Relaxed structures: amorphous SiO2/HfO2 with an oxide layer of 75% Mg and 25% Hg

Each slab has the added oxide between SiO2 below and HfO2 above. Learned potentials melted, quenched and relaxed it. DFT then relaxed only its middle, for up to 12 steps.

A slab (Hf24Hg2Mg6O104Si24), relaxed in r2SCAN:
160
Lattice="10.5 0 0 0 10.5 0 0 0 28" pbc="T T F"
O 8.537 1.519 5.135
O 7.318 6.586 5.237
O 7.627 9.33 5.171
O 8.149 4.062 5.41
O 9.685 7.836 5.367
O 0.241 3.421 5.478
O 1.026 5.926 5.641
Si 9.214 2.897 5.794
O 5.529 4.662 5.782
Si 8.112 7.9 5.801
Si 7.677 0.293 5.866
O 2.837 4.144 6.029
Si 7.079 5.138 5.972
Si 0.442 7.311 6.22
O 6.146 0.677 6.299
Si 1.261 4.443 6.279
O 1.574 8.473 6.486
Si 4.309 4.074 6.708
O 4.557 2.524 7.02
O 8.451 0.153 7.284
O 9.367 2.627 7.392
O 7.882 7.853 7.422
Si 5.653 1.527 7.619
O 7.405 5.312 7.563
O 10.353 6.924 7.671
O 3.285 7.091 7.784
O 0.984 4.418 7.899
Si 2.449 8.462 7.869
O 4.376 4.827 8.142
Si 8.473 1.536 8.152
O 7.002 2.208 8.222
O 3.362 9.729 8.217
Si 7.291 6.694 8.411
O 5.745 7.101 8.56
Si 4.351 6.326 8.718
O 5.157 0.738 8.93
O 1.303 8.602 9.009
Si 0.431 7.289 9.195
Si 0.826 4.599 9.444
Si 3.814 0.091 9.546
O 8.994 1.226 9.673
O 1.434 6.083 9.671
O 2.737 1.247 9.816
O 9.759 4.766 9.822
O 7.611 6.351 9.932
O 1.647 3.535 10.257
O 4.005 6.149 10.295
O 9.823 7.352 10.367
Si 9.003 5.96 10.619
Si 1.986 2.112 10.962
O 4.132 9.853 10.96
Si 9.476 1.474 11.225
O 0.594 1.384 11.28
O 1.953 7.922 11.396
Si 3.043 6.819 11.464
O 8.94 2.938 11.655
Hg 4.614 4.091 11.807
O 8.665 5.501 12.096
O 2.907 2.424 12.229
O 2.583 5.445 12.22
O 4.274 7.63 12.293
O 9.008 0.449 12.373
Si 4.156 9.358 12.547
Si 9.111 4.076 12.795
O 0.224 4.284 12.998
Hg 6.119 7.031 13.01
Mg 1.192 8.513 13.043
O 5.517 9.65 13.318
Si 1.463 5.235 13.421
O 2.864 9.576 13.459
O 5.103 3.488 13.694
O 1.048 6.718 13.923
Si 9.352 0.036 13.955
O 8.176 3.763 14.034
O 0.339 9.901 14.04
Mg 3.228 2.876 14.127
O 7.577 6.544 14.249
O 8.209 9.432 14.248
O 2.235 4.55 14.665
O 9.258 1.226 15.053
Mg 1.958 10.439 15.092
O 6.102 1.316 15.155
Hf 6.61 3.221 15.156
Hf 6.538 9.888 15.168
O 2.999 1.564 15.459
O 5.819 7.931 15.635
Mg 1.533 6.145 15.743
Si 6.789 6.592 15.685
O 5.908 5.188 15.785
O 7.775 3.039 16.81
O 3.017 6.653 16.837
O 7.95 6.655 16.828
O 5.05 3.066 16.935
O 2.762 9.826 16.879
O 7.872 10.048 16.858
O 5.295 10.053 17.019
Hf 4.046 1.201 17.105
Hf 9.262 1.294 17.122
O 0.17 6.442 17.057
O 0.041 10.118 17.078
O 10.416 3.039 17.168
Hf 4.319 4.973 17.371
Mg 9.304 8.419 17.419
Mg 9.365 4.788 17.497
Hf 4.121 8.316 17.512
O 5.349 6.637 17.766
O 2.517 4.553 18.187
O 2.539 1.45 18.391
Hf 6.671 3.025 18.607
Hf 1.374 10.026 18.567
Hf 6.74 10.097 18.63
O 7.897 1.345 18.728
Hf 1.205 3.037 18.677
Hf 1.374 6.575 18.654
O 7.843 4.774 18.797
Hf 7.029 6.605 18.8
O 2.624 8.255 18.869
O 7.903 8.38 18.878
O 5.329 1.328 18.986
O 0.089 1.245 19.099
O 5.225 4.563 19.105
O 0.136 8.274 19.057
O 0.147 4.849 19.178
O 5.286 8.612 19.15
O 1.232 3.056 20.775
O 6.48 3.061 20.754
O 1.231 6.56 20.778
O 6.478 6.565 20.757
O 1.232 10.062 20.776
O 6.477 10.071 20.753
O 3.951 3.063 20.958
O 9.205 3.057 20.962
O 3.948 6.564 20.954
O 9.205 6.561 20.965
O 3.948 10.064 20.956
O 9.205 10.06 20.96
Hf 5.068 1.314 21.237
Hf 5.066 4.814 21.238
Hf 5.066 8.315 21.236
Hf 10.323 1.309 21.257
Hf 10.32 4.809 21.26
Hf 10.321 8.312 21.259
Hf 7.728 3.059 22.343
Hf 7.728 6.562 22.344
Hf 7.728 10.062 22.342
Hf 2.487 3.06 22.357
Hf 2.487 6.561 22.357
Hf 2.487 10.062 22.358
O 1.192 1.313 22.734
O 6.436 1.318 22.714
O 1.19 4.811 22.734
O 6.435 4.816 22.711
O 1.191 8.313 22.734
O 6.435 8.321 22.707
O 3.636 1.31 22.774
O 8.878 1.308 22.776
O 3.634 4.813 22.772
O 8.874 4.809 22.775
O 3.635 8.312 22.773
O 8.875 8.312 22.777

A slab (Hf24Hg2Mg6O104Si24), relaxed in r2SCAN:
160
Lattice="10.5 0 0 0 10.5 0 0 0 28" pbc="T T F"
O 0.289 7.352 5.127
O 8.168 8.371 5.126
O 7.539 0.433 5.286
O 8.546 5.795 5.335
O 2.95 8.216 5.332
O 5.524 9.154 5.257
O 7.878 3.098 5.661
Si 9.219 7.242 5.66
Si 7.068 9.426 5.727
O 3.415 0.221 5.988
O 10.325 4.081 6.032
Si 4.06 9.236 5.987
O 9.895 1.526 6.054
Si 1.636 7.568 6.054
Si 8.265 1.59 6.163
O 1.94 2.366 6.181
Si 8.732 4.411 6.154
Si 0.412 2.685 6.597
O 2.099 6.208 6.826
Si 2.875 1.327 7.032
O 1.203 8.597 7.243
O 9.375 7.399 7.278
O 7.112 9.356 7.359
O 4.313 8.902 7.538
O 7.849 1.303 7.741
O 4.19 2.051 7.677
O 8.316 4.594 7.698
Si 10.303 8.498 8.041
O 9.588 9.929 7.991
O 6.405 6.758 8.067
O 1.874 0.763 8.222
O 0.317 2.795 8.226
O 5.764 4.244 8.227
O 3.12 4.274 8.252
Si 2.657 5.803 8.301
Si 8.041 10.284 8.327
Si 6.981 5.245 8.456
Si 5.137 7.79 8.47
Si 4.426 3.384 8.58
O 3.954 6.67 8.757
Si 0.964 1.671 9.232
O 1.591 5.956 9.491
O 0.073 8.065 9.588
O 5.459 8.679 9.751
O 7.594 10.123 9.851
O 7.351 5.137 10.03
O 10.232 1.104 10.131
O 4.553 3.057 10.137
O 2.07 2.095 10.338
Si 0.5 6.746 10.4
O 9.745 5.854 10.739
Si 6.695 9.101 10.776
O 9.214 3.382 10.96
Si 8.545 4.826 11.05
O 7.389 7.771 11.231
Mg 3.345 6.759 11.336
Si 9.681 1.889 11.478
O 4.715 5.421 11.5
Si 4.472 3.827 11.565
O 1.367 6.89 11.799
Si 2.164 2.208 11.956
O 2.882 3.688 12.131
O 6.098 9.973 12.106
Mg 6.241 6.59 12.238
O 4.373 8.016 12.178
O 8.528 1.21 12.269
O 0.589 2.1 12.4
O 5.5 3.091 12.514
O 7.933 5.158 12.541
O 3.078 1.195 12.789
Mg 6.725 1.518 12.818
Hg 0.566 5.449 13.048
Si 5.225 8.922 13.17
O 9.988 3.997 13.916
O 6.235 7.864 13.864
Si 8.403 4.454 14.051
O 7.419 3.189 14.195
O 4.359 9.831 14.172
Si 3.608 0.787 14.348
Mg 5.342 3.624 14.428
O 4.912 1.727 14.749
Hg 0.032 1.466 14.823
O 2.214 0.659 15.193
O 8.338 5.605 15.162
O 5.332 5.285 15.331
Mg 6.697 6.754 15.37
O 8.609 0.741 15.458
Mg 7.259 2.108 15.79
O 7.162 3.727 16.992
O 3.339 3.929 17.133
O 10.481 3.958 17.131
O 6.929 9.152 17.114
O 10.484 9.266 17.107
O 0.143 1.254 17.166
O 3.361 6.418 17.229
O 10.494 6.439 17.227
O 3.56 9.189 17.16
O 6.827 1.136 17.341
O 3.594 1.158 17.347
O 6.932 6.386 17.257
Hf 5.038 5.161 17.371
Hf 8.751 10.367 17.412
Hf 8.757 5.13 17.483
Hf 1.82 10.436 17.454
Hf 1.682 5.128 17.648
Hf 5.211 10.335 17.695
Hf 3.478 2.562 18.736
Hf 10.482 2.552 18.714
Hf 3.467 7.801 18.718
Hf 6.978 7.784 18.74
Hf 10.471 7.85 18.678
Hf 6.981 2.58 18.771
O 5.252 3.684 18.803
O 1.73 8.939 18.885
O 8.716 8.91 18.909
O 8.734 3.713 18.973
O 8.776 1.146 19.072
O 1.697 3.7 19.056
O 5.178 6.402 19.122
O 8.711 6.394 19.136
O 5.238 8.927 19.092
O 1.737 1.147 19.15
O 1.707 6.421 19.207
O 5.235 1.172 19.265
O 3.475 2.307 20.856
O 6.972 2.304 20.854
O 10.475 2.301 20.854
O 3.468 7.555 20.85
O 6.974 7.552 20.852
O 10.477 7.552 20.852
O 3.473 5.028 21.045
O 6.975 5.027 21.046
O 10.474 5.024 21.041
O 3.475 10.28 21.047
O 6.974 10.277 21.044
O 10.474 10.276 21.043
Hf 1.725 0.896 21.337
Hf 5.225 0.897 21.338
Hf 8.725 0.894 21.336
Hf 1.723 6.146 21.334
Hf 5.224 6.144 21.333
Hf 8.726 6.143 21.334
Hf 3.473 3.561 22.438
Hf 6.974 3.559 22.437
Hf 10.474 3.56 22.436
Hf 3.472 8.809 22.434
Hf 6.973 8.809 22.434
Hf 10.474 8.808 22.435
O 1.724 2.269 22.81
O 5.225 2.269 22.811
O 8.724 2.268 22.806
O 1.724 7.518 22.808
O 5.22 7.519 22.801
O 8.726 7.518 22.804
O 1.722 4.71 22.863
O 5.223 4.711 22.863
O 8.726 4.71 22.864
O 1.723 9.96 22.864
O 5.224 9.959 22.864
O 8.723 9.959 22.863

A slab (Hf24Hg2Mg6O104Si24), relaxed in r2SCAN:
160
Lattice="10.5 0 0 0 10.5 0 0 0 28" pbc="T T F"
O 8.62 4.161 5.247
O 5.714 4.137 5.44
O 0.747 5.16 5.405
O 2.702 7.331 5.533
O 5.277 7.773 5.719
O 3.892 2.138 5.867
Si 7.195 4.681 5.918
O 7.341 6.293 5.856
O 3.81 9.864 6.044
Si 10.064 4.243 6.067
Si 2.022 5.938 6.122
O 3.202 4.806 6.156
Si 4.367 3.67 6.29
Si 3.845 8.242 6.287
O 0.061 2.708 6.416
O 7.486 8.92 6.505
Si 6.628 7.547 6.573
O 9.301 0.423 6.686
Si 3.911 0.792 6.825
Si 8.727 9.537 7.337
O 9.757 8.275 7.419
Si 9.943 1.676 7.54
O 7.202 4.192 7.456
O 9.688 4.899 7.518
O 1.394 6.51 7.505
O 2.667 0.768 7.836
O 5.21 1.019 7.821
O 4.679 3.568 7.879
O 3.847 7.892 7.891
O 6.277 7.185 8.14
Si 0.535 7.675 8.225
Si 8.517 4.153 8.375
O 8.979 2.593 8.492
O 1.433 8.998 8.469
O 0.371 0.977 8.672
Si 5.148 2.332 8.808
O 8.257 10.079 8.787
Si 1.675 0.043 8.873
Si 4.896 7.31 8.998
O 8.217 5.119 9.602
O 0.032 7.082 9.624
O 4.538 5.924 9.74
O 6.465 2.617 9.751
O 3.965 2.072 9.852
O 4.885 8.36 10.194
Si 7.83 10.248 10.349
O 2.179 0.006 10.403
O 1.562 2.964 10.548
O 2.164 5.957 10.721
O 6.238 10.336 10.756
O 8.292 1.185 10.997
Si 3.1 2.763 11.007
Si 0.691 6.534 11
Si 8.597 5.168 11.145
Si 3.702 5.687 11.144
Si 7.201 2.409 11.205
O 8.381 8.96 11.179
O 10.182 5.256 11.41
O 3.837 4.101 11.511
Si 5.287 9.216 11.465
O 8.122 3.706 11.659
Si 2.663 0.176 11.93
O 7.818 6.4 11.853
O 3.122 1.701 12.249
Hg 0.381 2.817 12.154
O 0.609 7.544 12.18
O 3.964 9.735 12.22
Si 7.811 7.962 12.327
O 4.226 6.458 12.418
O 6.236 2.294 12.508
O 6.214 8.382 12.576
O 1.355 10.444 12.859
Hg 6.278 3.923 13.705
O 8.586 8.077 13.719
Mg 10.376 7.14 13.851
O 10.03 2.891 13.968
Mg 5.075 6.834 14.034
Si 1.197 10.107 14.437
O 0.878 8.546 14.687
Mg 8.847 1.697 14.841
O 6.445 5.59 14.859
Mg 0.717 3.922 15.03
Mg 8.681 9.448 15.029
O 10.321 0.288 15.077
O 7.359 0.429 15.063
O 10.499 5.67 15.083
O 2.676 10.374 15.117
O 3.901 6.912 15.603
Mg 2.48 8.246 15.672
O 1.708 4.328 16.71
O 5.021 1.748 16.75
O 8.743 1.734 16.836
O 8.58 4.385 16.817
O 8.553 6.951 16.778
O 5.038 9.705 16.832
O 1.517 1.683 16.878
Hf 6.945 5.59 16.908
Hf 6.732 0.548 16.956
O 5.037 4.636 16.981
O 1.53 6.917 16.968
O 8.647 9.637 16.964
Hf 3.303 0.544 17.09
Hf 3.254 5.718 17.126
Hf 10.234 5.836 17.07
O 1.56 9.599 17.128
Hf 10.374 0.497 17.349
O 6.523 7.228 18.116
Hf 1.584 3.108 18.418
Hf 5.078 3.133 18.372
Hf 8.599 3.104 18.415
Hf 8.453 8.3 18.403
O 6.829 2.008 18.483
O 3.465 7.269 18.457
Hf 1.491 8.262 18.548
Hf 5.04 8.559 18.478
O 3.337 2.022 18.59
O 10.209 7.242 18.656
O 10.346 1.97 18.773
O 6.894 4.535 18.806
O 10.372 4.523 18.765
O 6.817 9.749 18.844
O 3.242 4.54 18.882
O 3.366 9.849 18.883
O 10.292 9.731 18.95
O 1.569 3.384 20.541
O 5.067 3.39 20.539
O 8.576 3.384 20.541
O 1.572 8.634 20.549
O 5.071 8.638 20.547
O 8.58 8.633 20.55
O 1.568 0.662 20.744
O 5.069 0.664 20.738
O 8.572 0.66 20.743
O 1.571 5.912 20.742
O 5.072 5.916 20.734
O 8.573 5.913 20.738
Hf 3.321 4.802 21.023
Hf 6.821 4.803 21.022
Hf 10.322 4.799 21.027
Hf 10.322 10.048 21.035
Hf 3.318 10.05 21.031
Hf 6.82 10.051 21.031
Hf 1.569 2.139 22.129
Hf 5.069 2.139 22.123
Hf 8.57 2.137 22.127
Hf 1.572 7.385 22.133
Hf 5.073 7.386 22.129
Hf 8.575 7.384 22.132
O 3.318 3.434 22.497
O 6.818 3.433 22.493
O 10.319 3.433 22.503
O 6.822 6.24 22.55
O 3.32 8.682 22.505
O 6.823 8.682 22.503
O 10.325 8.68 22.512
O 3.32 0.994 22.553
O 6.818 0.993 22.551
O 10.318 0.991 22.557
O 3.325 6.239 22.55
O 10.321 6.238 22.555

A slab (Hf24Hg2Mg6O104Si24), relaxed in r2SCAN:
160
Lattice="10.5 0 0 0 10.5 0 0 0 28" pbc="T T F"
O 6.755 5.609 5.224
O 3.919 6.022 5.214
O 9.316 6.219 5.231
O 10.026 8.776 5.23
O 8.464 3.611 5.398
O 1.366 6.71 5.396
O 8.96 0.891 5.613
Si 8.218 5.173 5.797
Si 10.4 7.28 5.798
O 2.693 2.35 5.911
Si 5.292 5.45 5.897
O 5.055 3.831 5.965
O 0.951 0.298 6.078
Si 9.948 10.167 6.081
Si 2.692 6.386 6.248
Si 8.991 2.382 6.317
O 4.995 1.237 6.605
Si 4.161 2.634 6.583
O 0.071 2.704 6.59
Si 1.38 1.749 6.676
O 3.12 7.67 7.142
O 5.299 9.043 7.216
O 2.547 5.173 7.341
O 5.401 6.365 7.264
O 8.339 5.241 7.416
O 10.437 7.407 7.429
O 9.418 9.768 7.579
Si 5.199 0.071 7.731
O 8.08 2.36 7.671
Si 4.609 7.704 7.799
O 3.86 3.095 8.105
O 1.715 1.569 8.24
O 6.625 0.3 8.439
Si 9.597 8.398 8.429
O 3.906 0.121 8.71
Si 3.162 4.442 8.669
O 8.208 7.57 8.698
Si 7.772 1.359 8.903
Si 8.342 5.941 8.857
Si 2.681 0.928 9.407
O 4.885 7.601 9.388
O 9.301 0.836 9.497
O 1.869 4.208 9.606
O 4.277 5.146 9.579
O 6.881 5.654 9.584
O 10.22 8.805 9.839
O 9.454 5.543 9.928
Si 5.421 6.189 10.077
O 1.542 10.488 10.104
O 7.375 2.153 10.229
Si 10.452 10.374 10.242
O 3.377 1.721 10.624
O 0.314 2.653 11.023
Si 1.349 3.886 11.113
Hf 8.936 2.066 11.479
Si 9.415 5.328 11.573
O 5.414 6.404 11.657
O 9.921 0.08 11.757
O 0.559 5.168 11.805
O 8.591 3.978 11.905
O 2.614 3.664 12.074
Si 3.357 2.217 12.202
O 9.063 6.566 12.538
Hg 9.309 8.629 12.472
O 7.723 1.452 12.988
O 4.747 2.378 12.999
Mg 6.548 3.188 13.132
O 2.398 1.304 13.155
Si 5.559 6.108 13.276
Hg 1.858 9.817 13.501
O 6.635 5.006 13.599
O 4.116 5.522 13.759
Mg 0.617 6.008 13.827
O 0.611 8.183 13.856
O 5.723 7.569 14.012
O 10.44 4.258 14.369
O 9.509 0.036 14.482
Si 8.182 0.928 14.506
O 4.034 10.276 14.548
Mg 3.662 1.681 14.831
O 8.433 2.513 15.059
Si 3.335 5.18 15.11
O 2.082 6.228 15.123
Hf 5.257 9.015 15.249
O 7.002 10.495 15.194
O 3 3.592 15.27
Mg 10.191 8.996 15.45
Si 9.806 3.417 15.538
O 0.337 2.429 16.416
O 3.966 5.567 16.579
O 9.115 4.394 16.672
O 3.724 8.498 16.669
O 8.836 8.704 16.825
O 3.075 1.381 16.852
O 1.026 8.563 16.885
O 6.256 8.569 17.004
O 6.039 1.631 17.065
O 8.584 1.435 17.239
Hf 2.149 3.187 17.176
O 6.552 5.022 17.155
Hf 2.292 6.885 17.211
O 1.27 5.06 17.27
Mg 7.432 6.856 17.414
Mg 2.382 10.082 17.41
Hf 7.533 10.252 17.445
Hf 7.454 3.212 17.471
O 3.743 3.417 18.418
O 9.067 6.669 18.438
Hf 4.694 1.528 18.516
Hf 10.145 5.001 18.516
Hf 5.001 5.135 18.46
Hf 10.13 8.507 18.498
Hf 10.061 1.502 18.605
Hf 4.853 8.513 18.564
O 3.679 6.809 18.713
O 3.77 10.216 18.757
O 0.94 10.415 18.807
O 1.003 3.081 18.943
O 8.913 3.328 18.917
O 8.94 10.165 18.922
O 6.17 3.292 19.04
O 6.207 6.844 19.008
O 1.026 6.917 18.956
O 6.241 10.284 18.993
O 5.072 1.541 20.642
O 10.322 1.546 20.639
O 5.076 5.042 20.642
O 10.325 5.047 20.641
O 5.078 8.547 20.645
O 10.329 8.539 20.642
O 2.347 1.541 20.835
O 7.596 1.542 20.838
O 2.351 5.042 20.837
O 7.6 5.043 20.836
O 2.356 8.541 20.836
O 7.603 8.54 20.838
Hf 1.233 3.292 21.123
Hf 6.482 3.293 21.126
Hf 1.235 6.792 21.126
Hf 6.486 6.791 21.126
Hf 1.235 10.29 21.122
Hf 6.484 10.29 21.127
Hf 3.818 1.54 22.224
Hf 9.067 1.542 22.224
Hf 3.818 5.039 22.226
Hf 9.07 5.042 22.225
Hf 3.821 8.54 22.227
Hf 9.072 8.541 22.226
O 5.109 3.291 22.594
O 10.36 3.294 22.592
O 5.113 6.789 22.595
O 10.364 6.791 22.598
O 5.113 10.292 22.6
O 10.362 10.294 22.59
O 2.669 3.289 22.652
O 7.919 3.293 22.653
O 2.672 6.792 22.656
O 7.923 6.791 22.655
O 2.671 10.29 22.651
O 7.921 10.29 22.652

A slab (Hf24Hg2Mg6O104Si24), relaxed in r2SCAN:
160
Lattice="10.5 0 0 0 10.5 0 0 0 28" pbc="T T F"
O 9.346 1.275 5.245
O 10.116 6.56 5.231
O 10.09 9.16 5.161
O 9.196 4.045 5.377
O 2.081 8.043 5.471
Si 0.441 7.893 5.743
O 7.469 5.895 5.911
Si 9.2 10.285 5.937
Si 9.087 5.543 6.022
O 7.614 9.796 6.034
O 4.703 9.292 6.061
O 5.853 1.203 6.227
Si 9.341 2.633 6.166
O 4.55 5.86 6.218
Si 3.198 8.731 6.543
Si 6.062 10.117 6.573
O 5.995 3.833 6.689
Si 6.083 5.442 6.685
O 8.076 2.392 7.146
O 0.166 2.857 7.068
O 2.293 9.936 7.137
Si 6.465 2.39 7.171
O 10.027 10.475 7.342
Si 3.392 6.002 7.419
O 0.282 7.858 7.384
O 1.754 5.787 7.486
O 9.614 5.577 7.599
O 3.493 7.612 7.696
Si 1.002 10.329 8.037
O 6.267 6.156 8.128
Si 0.398 6.431 8.195
O 6.15 9.936 8.189
O 3.85 4.76 8.389
O 1.461 1.271 8.618
Si 0.568 2.601 8.61
O 6.029 2.026 8.688
O 1.454 3.808 9.185
Si 6.051 0.545 9.362
O 9.707 2.65 9.461
O 7.85 4.552 9.523
O 0.887 9.539 9.47
Si 2.993 4.056 9.588
Si 6.637 5.633 9.634
O 0.334 6.561 9.804
O 3.604 2.659 10.075
O 4.668 0.285 10.158
O 7.33 0.494 10.379
Si 8.921 3.715 10.366
O 5.528 4.818 10.483
O 6.96 6.922 10.544
O 2.999 5.14 10.778
Si 3.624 1.298 10.951
Si 0.934 10.098 11.024
O 2.129 0.734 11.139
O 9.968 0.42 11.234
O 9.807 4.698 11.278
Si 8.479 0.963 11.437
Si 0.014 6.212 11.406
O 8.304 2.652 11.48
Si 4.393 5.245 11.593
Si 6.244 7.428 11.926
O 4.729 6.795 12.005
O 9.355 7.195 12.053
O 1.187 8.998 12.117
O 6.284 8.959 12.082
O 4.394 1.482 12.348
Mg 5.866 0.212 12.526
O 1.186 6.072 12.474
O 7.868 0.649 12.905
O 4.427 4.336 12.872
O 7.085 6.662 13.228
Mg 2.082 7.693 13.21
Hg 8.791 3.561 13.526
Si 8.742 7.05 13.575
Mg 3.979 2.679 13.88
Hg 6.249 4.882 14.171
O 9.405 5.76 14.293
O 3.418 8.76 14.402
Mg 0.979 4.984 14.513
O 8.725 8.414 14.488
O 5.724 10.387 14.47
O 3.143 0.817 14.819
O 5.829 2.981 14.848
O 2.465 3.583 14.789
Hf 8.001 0.05 14.859
O 10.145 2.886 14.881
Si 4.196 10.101 14.938
O 1.782 6.748 15.041
O 9.821 0.029 15.429
Mg 1.213 0.502 15.381
Hf 2.699 7.898 16.25
O 7.779 1.577 16.272
O 4.605 7.001 16.527
O 1.067 9.099 16.514
O 4.44 9.598 16.532
Hf 9.56 8.486 16.642
O 7.636 9.527 16.618
Hf 2.593 3.21 16.672
O 7.895 4.125 16.744
O 4.464 4.349 16.694
O 0.775 4.417 16.655
O 7.781 7.034 16.668
O 1.2 1.733 16.948
Hf 6.054 2.967 16.94
Hf 9.678 2.956 16.857
O 4.11 1.889 17.144
Hf 6.146 8.104 17.134
O 9.943 6.846 17.797
O 2.533 6.775 17.984
Hf 7.92 5.593 18.127
Hf 7.913 0.452 18.166
Hf 4.386 5.652 18.16
Mg 0.79 0.238 18.299
Hf 4.405 0.285 18.256
O 9.503 1.592 18.307
Hf 0.896 5.59 18.26
O 6.228 1.528 18.386
O 9.512 9.467 18.443
O 2.635 4.263 18.619
O 6.154 4.292 18.619
O 6.139 6.766 18.58
O 9.626 4.353 18.654
O 6.058 9.487 18.66
O 2.676 9.886 18.669
O 0.874 0.223 20.311
O 4.386 0.217 20.315
O 7.886 0.222 20.312
O 0.869 5.47 20.308
O 4.385 5.467 20.31
O 7.873 5.473 20.311
O 0.875 2.946 20.501
O 4.378 2.941 20.499
O 7.875 2.946 20.503
O 0.88 8.197 20.497
O 4.383 8.194 20.503
O 7.881 8.195 20.508
Hf 2.626 4.06 20.789
Hf 6.126 4.064 20.794
Hf 9.624 4.065 20.792
Hf 2.631 9.313 20.794
Hf 6.133 9.312 20.797
Hf 9.63 9.317 20.795
Hf 0.875 1.48 21.893
Hf 4.378 1.479 21.894
Hf 7.878 1.479 21.894
Hf 0.877 6.73 21.888
Hf 4.38 6.727 21.891
Hf 7.879 6.727 21.895
O 2.628 0.188 22.262
O 6.134 0.189 22.266
O 9.631 0.189 22.268
O 2.627 2.629 22.319
O 6.124 2.63 22.323
O 9.625 2.631 22.321
O 2.627 5.437 22.253
O 6.128 5.437 22.267
O 9.624 5.438 22.263
O 2.628 7.877 22.319
O 6.128 7.879 22.325
O 9.633 7.88 22.321

A slab (Hf24Hg2Mg6O104Si24), relaxed in r2SCAN:
160
Lattice="10.5 0 0 0 10.5 0 0 0 28" pbc="T T F"
O 8.869 8.301 5.171
O 10.175 5.834 5.292
O 0.759 0.532 5.428
O 6.502 7.397 5.418
O 6.655 10.052 5.421
O 0.396 3.266 5.474
O 6.299 2.237 5.557
O 8.28 4 5.572
O 0.887 8.255 5.732
Si 7.415 8.677 5.815
Si 10.03 7.358 5.859
Si 9.808 4.388 5.966
O 5.803 4.938 5.97
Si 6.811 3.659 6.164
Si 0.844 1.93 6.279
Si 6.358 0.833 6.402
Si 0.954 9.727 6.414
Si 6.037 6.415 6.613
O 2.39 1.992 6.842
O 4.859 0.7 7.118
O 2.43 9.941 7.082
O 7.738 0.859 7.3
O 4.779 7.23 7.255
O 9.678 7.114 7.422
O 10.159 9.803 7.436
O 10.222 1.77 7.478
O 7.6 8.695 7.457
Si 3.263 0.778 7.552
O 9.866 4.404 7.581
O 6.827 3.411 7.76
O 7.197 6.24 7.772
Si 9.21 0.554 7.947
Si 8.287 7.394 8.19
O 2.878 5.903 8.322
O 4.265 3.652 8.579
Si 3.914 7.117 8.598
O 1.556 3.876 9.019
Si 0.029 4.431 9.049
O 3.169 8.469 8.968
Si 5.879 3.399 9.064
O 2.964 0.864 9.176
Si 3.019 4.52 9.161
O 8.689 0.285 9.452
O 6.519 2.044 9.739
O 4.931 6.761 9.821
O 8.485 7.487 9.774
O 10.466 5.831 9.872
O 9.712 3.384 9.986
Hg 1.58 8.233 10.106
O 6.104 4.488 10.225
Si 7.595 1.047 10.427
O 3.476 4.832 10.702
Si 2.508 0.859 10.762
O 1.161 1.87 10.897
Si 5.011 5.52 10.865
Si 9.53 6.808 10.852
Si 10.148 2.375 11.146
O 6.55 0.216 11.34
O 8.774 1.559 11.446
O 0.009 8.024 11.405
O 3.923 1.393 11.472
O 1.946 10.082 11.549
O 8.911 6.038 12.07
Si 5.22 0.674 12.173
O 5.292 5.87 12.363
O 10.157 3.048 12.684
O 4.689 9.78 12.755
Mg 0.516 9.425 12.89
Hg 0.943 4.604 13.027
O 5.693 1.731 13.395
Mg 3.918 6.306 13.51
O 2.041 6.106 13.564
O 0.286 0.72 13.754
Mg 8.38 5.539 13.798
Si 9.84 1.988 14.017
O 8.263 1.702 14.148
O 7.176 4.104 14.089
Si 6.88 2.565 14.273
Si 4.461 9.285 14.282
O 3.781 7.877 14.458
O 10.439 8.596 14.677
O 3.33 10.346 14.925
O 9.959 5.474 14.968
Mg 0.961 6.847 15.037
O 5.914 9.497 15.009
Mg 1.737 1.198 15.113
O 0.024 2.761 15.24
Mg 4.587 1.381 15.303
O 3.074 2.637 15.596
O 6.179 2.458 15.761
Hf 9.989 9.114 16.519
Hf 10.035 4.304 16.631
O 8.213 8.015 16.572
O 1.457 5.431 16.657
O 1.459 8.027 16.671
O 8.359 0.007 16.776
O 1.266 0.147 16.759
O 8.133 5.368 16.788
O 4.772 0.173 16.947
O 4.783 4.95 16.914
O 4.752 8.042 16.914
Hf 6.551 9.194 16.927
Hf 2.876 3.975 17.076
Hf 6.693 4.024 17.145
Hf 3.082 9.204 17.121
O 8.604 2.944 17.304
O 0.971 3.093 17.641
Hf 8.231 1.263 18.314
Hf 4.789 6.579 18.349
Hf 1.305 6.691 18.34
Hf 8.319 6.737 18.285
O 10.063 7.917 18.291
Hf 1.381 1.331 18.399
O 3.283 2.511 18.403
Hf 4.857 1.319 18.51
O 6.414 2.536 18.479
O 6.564 7.757 18.509
O 3.03 7.801 18.645
O 10.066 5.351 18.668
O 10.058 0.468 18.835
O 2.995 5.278 18.831
O 6.546 5.251 18.839
O 3.003 10.476 18.82
O 6.596 10.47 18.788
O 1.293 1.198 20.488
O 4.796 1.194 20.488
O 8.301 1.197 20.492
O 1.297 6.449 20.5
O 4.799 6.444 20.497
O 8.304 6.446 20.496
O 1.3 3.922 20.696
O 4.796 3.917 20.686
O 8.301 3.92 20.691
O 1.301 9.169 20.688
O 4.802 9.167 20.682
O 8.305 9.169 20.686
Hf 3.049 5.036 20.983
Hf 6.549 5.035 20.977
Hf 10.051 5.038 20.984
Hf 3.051 10.284 20.968
Hf 6.553 10.284 20.971
Hf 10.052 10.288 20.974
Hf 1.298 2.446 22.078
Hf 4.797 2.446 22.073
Hf 8.299 2.449 22.078
Hf 1.301 7.702 22.083
Hf 4.802 7.7 22.078
Hf 8.303 7.7 22.078
O 3.047 1.153 22.439
O 6.548 1.153 22.444
O 10.049 1.156 22.449
O 6.554 6.405 22.449
O 3.05 3.595 22.511
O 6.545 3.595 22.501
O 10.048 3.597 22.51
O 3.051 6.407 22.454
O 10.05 6.408 22.458
O 3.054 8.85 22.501
O 6.552 8.847 22.499
O 10.052 8.852 22.506
